Relaxed surfaces of NiCu7O4 (R-3m)

Miller indices refer to the conventional cell with roughly a = 6.0 Å, c = 14.7 Å. A slab's termination, or an adsorbate's site, needn't be the most stable one. Unless it was free, the lattice is the bulk crystal's, which may come from another functional.

A (0001) slab (14 Cu, 2 Ni and 8 O atoms, net moment 2 μB), relaxed in r2SCAN with the first 12 atoms held:
24
Lattice="5.726 0 0 -2.863 4.9589 0 0 0 23.6613" pbc="T T F"
O 2.863 1.653 9.722
Cu 1.431 0.826 10.511
Cu 4.294 0.826 10.511
Cu 0 3.306 10.511
Cu 2.863 3.306 10.511
O 0 0 11.3
O 0 3.306 12.361
Ni 0 0 13.157
Cu 2.863 0 13.157
Cu -1.431 2.479 13.157
Cu 1.431 2.479 13.157
O 2.863 1.653 13.952
O 0 0 7.079
Cu 0 1.612 7.893
Ni 2.863 1.653 7.863
Cu -1.467 4.153 7.893
Cu 1.467 4.153 7.893
O 0 3.306 8.63
O 0 0 15.044
Cu 0 1.695 15.769
Cu 2.863 1.653 15.847
Cu -1.395 4.111 15.769
Cu 1.395 4.111 15.769
O 0 3.306 16.589
